Relaxed structures: Fm-3m SrO(100) on I-4 Cu2ZnSnS4(001)

4 cells of SrO(100) on 2 of Cu2ZnSnS4(001), with [01-1] along [110]; the film is strained by +4.8% and +4.8% in the plane and −2.2% along its normal. The learned potential PET-MAD placed the film on the substrate, for up to three pairs of terminations. DFT then relaxed up to 6 Å on each side of the interface, with the rest of the substrate held and the rest of the film rigid, and the same atoms of each slab alone.

The interface (20 Cu, 28 O, 40 S, 10 Sn, 28 Sr and 10 Zn atoms), relaxed in r2SCAN+rVV10:
136
Lattice="5.3958 5.3958 0 -5.3958 5.3958 0 0 0 57.6" pbc="T T F"
Sn -2.011 4.812 7.126
Cu -0.123 2.827 8.045
S 1.45 4.235 8.244
S 3.944 6.588 8.245
S -4.053 4.078 8.346
S -1.204 6.821 8.328
Zn 2.673 2.724 9.417
Cu 0.039 0.102 9.517
Zn 2.616 7.963 9.501
Cu -0.026 5.345 9.578
S -1.45 4.073 10.932
S 4.023 4.155 10.862
S -3.949 6.685 10.916
S 1.371 6.588 10.951
Sn -0.009 8.102 12.242
Sn 0.007 2.693 12.259
Cu -2.689 5.389 12.3
Cu 2.738 5.356 12.294
S -3.968 4.091 13.692
S 1.427 4.091 13.692
S -1.427 6.701 13.692
S 3.968 6.701 13.692
Zn 0 0 14.992
Cu -2.698 2.698 14.992
Cu 2.698 2.698 14.992
Zn 0 5.396 14.992
S 1.305 1.427 16.292
S -1.305 3.968 16.292
S 1.305 6.823 16.292
S -1.305 9.364 16.292
Cu 0 2.698 17.684
Sn -2.698 5.396 17.684
Sn 2.698 5.396 17.684
Cu 0 8.094 17.684
S -1.27 1.393 19.077
S 1.27 4.003 19.077
S -1.27 6.789 19.077
S 1.27 9.399 19.077
Cu 0 0 20.377
Zn -2.698 2.698 20.377
Zn 2.698 2.698 20.377
Cu 0 5.396 20.377
S -1.393 4.125 21.677
S 4.003 4.125 21.677
S -4.003 6.666 21.677
S 1.393 6.666 21.677
Sn 0 2.698 23.069
Cu -2.698 5.396 23.069
Cu 2.698 5.396 23.069
Sn 0 8.094 23.069
S -3.968 4.091 24.461
S 1.427 4.091 24.461
S -1.427 6.701 24.461
S 3.968 6.701 24.461
Zn 0 0 25.761
Cu -2.698 2.698 25.761
Cu 2.698 2.698 25.761
Zn 0 5.396 25.761
S 1.305 1.427 27.061
S -1.305 3.968 27.061
S 1.305 6.823 27.061
S -1.305 9.364 27.061
Sn -2.689 5.407 28.403
Cu -0.03 8.061 28.397
Cu 0.014 2.709 28.544
Sn 2.693 5.387 28.486
S 1.223 9.446 29.696
S -1.261 6.744 29.777
S -1.313 1.39 29.935
S 1.319 4.022 29.991
Zn 2.535 8.199 31.096
Cu 0.042 5.502 31.224
Zn -2.577 8.047 31.19
Cu 0.006 10.697 31.179
S -1.362 4.072 32.442
S 0.768 7.31 32.434
S -0.729 8.887 32.437
S -3.938 6.667 32.51
Sn -0.915 1.718 33.351
Cu -3.108 4.865 33.614
O -0.48 2.143 35.357
Sr -0.496 4.787 35.37
Sr 1.847 7.343 35.403
Sr -3.24 7.512 35.386
Sr -0.701 9.88 35.409
O -3.496 4.559 35.464
O 2.043 4.677 35.561
O -0.667 7.353 35.626
Sr -0.641 1.994 37.893
Sr -3.349 4.681 37.9
O -0.663 4.666 37.899
O -3.361 7.362 37.908
O 2.066 7.376 37.904
O -0.657 10.092 37.906
Sr 2.064 4.7 37.959
Sr -0.676 7.351 37.996
O -0.651 1.982 40.445
O -3.349 4.68 40.445
Sr -0.651 4.68 40.445
O 2.047 4.68 40.445
Sr -3.349 7.378 40.445
O -0.651 7.378 40.445
Sr 2.047 7.378 40.445
Sr -0.651 10.076 40.445
Sr -0.651 1.982 42.963
Sr -3.349 4.68 42.963
O -0.651 4.68 42.963
Sr 2.047 4.68 42.963
O -3.349 7.378 42.963
Sr -0.651 7.378 42.963
O 2.047 7.378 42.963
O -0.651 10.076 42.963
O -0.651 1.982 45.481
O -3.349 4.68 45.481
Sr -0.651 4.68 45.481
O 2.047 4.68 45.481
Sr -3.349 7.378 45.481
O -0.651 7.378 45.481
Sr 2.047 7.378 45.481
Sr -0.651 10.076 45.481
Sr -0.648 1.985 48.007
Sr -3.345 4.683 48.007
O -0.658 4.674 48.014
Sr 2.05 4.683 48.007
O -3.356 7.372 48.014
Sr -0.648 7.381 48.007
O 2.04 7.372 48.014
O -0.658 10.07 48.014
O -0.653 1.968 50.437
O -3.351 4.666 50.437
O 2.045 4.666 50.437
O -0.653 7.364 50.437
Sr -0.654 4.679 50.484
Sr -3.351 7.377 50.484
Sr 2.044 7.377 50.484
Sr -0.654 10.075 50.484

The strained slab of Fm-3m SrO(100) alone (28 O and 28 Sr atoms), relaxed in r2SCAN+rVV10:
56
Lattice="5.3958 5.3958 0 -5.3958 5.3958 0 0 0 28.8" pbc="T T F"
O -0.645 1.983 6.936
O -3.343 4.681 6.936
Sr -0.646 4.686 6.889
O 2.053 4.681 6.936
Sr -3.344 7.384 6.889
O -0.645 7.379 6.936
Sr 2.052 7.384 6.889
Sr -0.646 10.082 6.889
O -0.646 4.685 9.342
O -3.344 7.383 9.342
O 2.052 7.383 9.342
O -0.646 10.081 9.342
Sr -0.645 1.988 9.366
Sr -3.343 4.686 9.366
Sr 2.052 4.686 9.366
Sr -0.645 7.384 9.366
O -0.645 1.989 11.882
O -3.343 4.687 11.882
Sr -0.645 4.687 11.882
O 2.053 4.686 11.882
Sr -3.343 7.384 11.882
O -0.645 7.384 11.882
Sr 2.053 7.384 11.882
Sr -0.645 10.082 11.882
Sr -0.645 1.989 14.4
Sr -3.343 4.687 14.4
O -0.645 4.687 14.4
Sr 2.053 4.686 14.4
O -3.343 7.384 14.4
Sr -0.645 7.384 14.4
O 2.053 7.384 14.4
O -0.645 10.082 14.4
O -0.645 1.989 16.919
O -3.343 4.687 16.919
Sr -0.645 4.687 16.919
O 2.053 4.686 16.919
Sr -3.343 7.384 16.919
O -0.645 7.384 16.919
Sr 2.053 7.384 16.919
Sr -0.645 10.082 16.919
Sr -0.641 1.992 19.444
Sr -3.339 4.69 19.444
Sr 2.057 4.69 19.444
Sr -0.641 7.388 19.444
O -0.652 4.681 19.452
O -3.35 7.379 19.452
O 2.046 7.379 19.452
O -0.652 10.077 19.452
O -0.647 1.975 21.874
O -3.345 4.673 21.874
Sr -0.647 4.686 21.921
O 2.051 4.673 21.874
Sr -3.345 7.384 21.921
O -0.647 7.371 21.874
Sr 2.051 7.383 21.921
Sr -0.647 10.081 21.921

The interface (20 Cu, 28 O, 40 S, 10 Sn, 28 Sr and 10 Zn atoms), relaxed in r2SCAN+rVV10:
136
Lattice="5.3958 5.3958 0 -5.3958 5.3958 0 0 0 56" pbc="T T F"
Cu 2.668 2.717 6.516
Zn 0.033 10.752 6.689
S -1.291 3.991 7.076
S 1.276 6.786 7.072
S 1.306 1.464 7.471
S -1.312 9.31 7.467
Cu -0.228 2.874 8.689
Sn -2.445 5.202 8.663
Sn 2.458 5.595 8.654
Cu 0.237 7.917 8.685
S -1.304 1.371 10.06
S 1.247 4.002 10.057
S -1.238 6.794 10.063
S 1.303 9.428 10.056
Zn 2.698 2.699 11.337
Cu 5.391 5.397 11.349
Zn -2.701 2.701 11.366
Cu 0.001 5.392 11.38
S -1.393 4.125 12.656
S 4.003 4.125 12.656
S -4.003 6.666 12.656
S 1.393 6.666 12.656
Sn 0 2.698 14.049
Cu -2.698 5.396 14.049
Cu 2.698 5.396 14.049
Sn 0 8.094 14.049
S -3.968 4.091 15.441
S 1.427 4.091 15.441
S -1.427 6.701 15.441
S 3.968 6.701 15.441
Zn 0 0 16.741
Cu -2.698 2.698 16.741
Cu 2.698 2.698 16.741
Zn 0 5.396 16.741
S 1.305 1.427 18.041
S -1.305 3.968 18.041
S 1.305 6.823 18.041
S -1.305 9.364 18.041
Cu 0 2.698 19.433
Sn -2.698 5.396 19.433
Sn 2.698 5.396 19.433
Cu 0 8.094 19.433
S -1.27 1.393 20.826
S 1.27 4.003 20.826
S -1.27 6.789 20.826
S 1.27 9.399 20.826
Cu 0 0 22.125
Zn -2.698 2.698 22.125
Zn 2.698 2.698 22.125
Cu 0 5.396 22.125
S -1.393 4.125 23.425
S 4.003 4.125 23.425
S -4.003 6.666 23.425
S 1.393 6.666 23.425
Sn 0 2.698 24.818
Cu -2.698 5.396 24.818
Cu 2.698 5.396 24.818
Sn 0 8.094 24.818
S -3.968 4.091 26.21
S 1.427 4.091 26.21
S -1.427 6.701 26.21
S 3.968 6.701 26.21
Zn 0.007 0.009 27.515
Zn -0.001 5.399 27.509
Cu -2.697 8.093 27.512
Cu 2.696 8.092 27.508
S 1.28 1.466 28.819
S -1.297 3.952 28.805
S 1.299 6.835 28.809
S -1.262 9.326 28.798
Sn 2.653 5.309 30.138
Sn -2.656 5.447 30.156
Cu -0.012 2.744 30.273
Cu 0.029 8.069 30.275
S -1.308 1.312 31.551
S 1.391 3.927 31.646
S -1.337 6.817 31.618
S 1.217 9.561 31.585
Zn 2.444 7.911 32.499
Cu -0.177 5.168 32.591
Sr -0.146 2.34 34.4
Sr 2.521 5.002 34.39
Sr -3.05 5.272 34.392
O 2.254 7.709 34.359
Sr -0.421 7.936 34.408
O -0.455 4.942 34.485
O 2.358 2.389 34.637
O 5.045 5.057 34.614
O -0.337 2.395 36.901
O -3.012 5.083 36.907
Sr -0.315 5.09 36.909
O 2.365 5.119 36.903
O -0.304 7.777 36.9
Sr 2.379 7.797 36.895
Sr 2.402 2.416 36.996
Sr 5.1 5.122 36.976
Sr -0.316 2.4 39.451
O 2.382 2.4 39.451
Sr -3.014 5.098 39.451
O -0.316 5.098 39.451
Sr 2.382 5.098 39.451
O 5.08 5.098 39.451
Sr -0.316 7.796 39.451
O 2.382 7.796 39.451
O -0.316 2.4 41.969
Sr 2.382 2.4 41.969
O -3.014 5.098 41.969
Sr -0.316 5.098 41.969
O 2.382 5.098 41.969
Sr 5.08 5.098 41.969
O -0.316 7.796 41.969
Sr 2.382 7.796 41.969
Sr -0.316 2.4 44.488
O 2.382 2.4 44.488
Sr -3.014 5.098 44.488
O -0.316 5.098 44.488
Sr 2.382 5.098 44.488
O 5.08 5.098 44.488
Sr -0.316 7.796 44.488
O 2.382 7.796 44.488
O -0.323 2.394 47.021
Sr 2.386 2.403 47.013
O -3.021 5.092 47.021
Sr -0.312 5.101 47.013
O 2.375 5.092 47.021
Sr 5.083 5.101 47.013
O -0.323 7.79 47.021
Sr 2.386 7.799 47.013
O 2.38 2.386 49.443
O -0.318 5.084 49.443
O 5.078 5.084 49.443
O 2.38 7.782 49.443
Sr -0.318 2.399 49.49
Sr -3.016 5.097 49.49
Sr 2.38 5.097 49.49
Sr -0.318 7.795 49.49
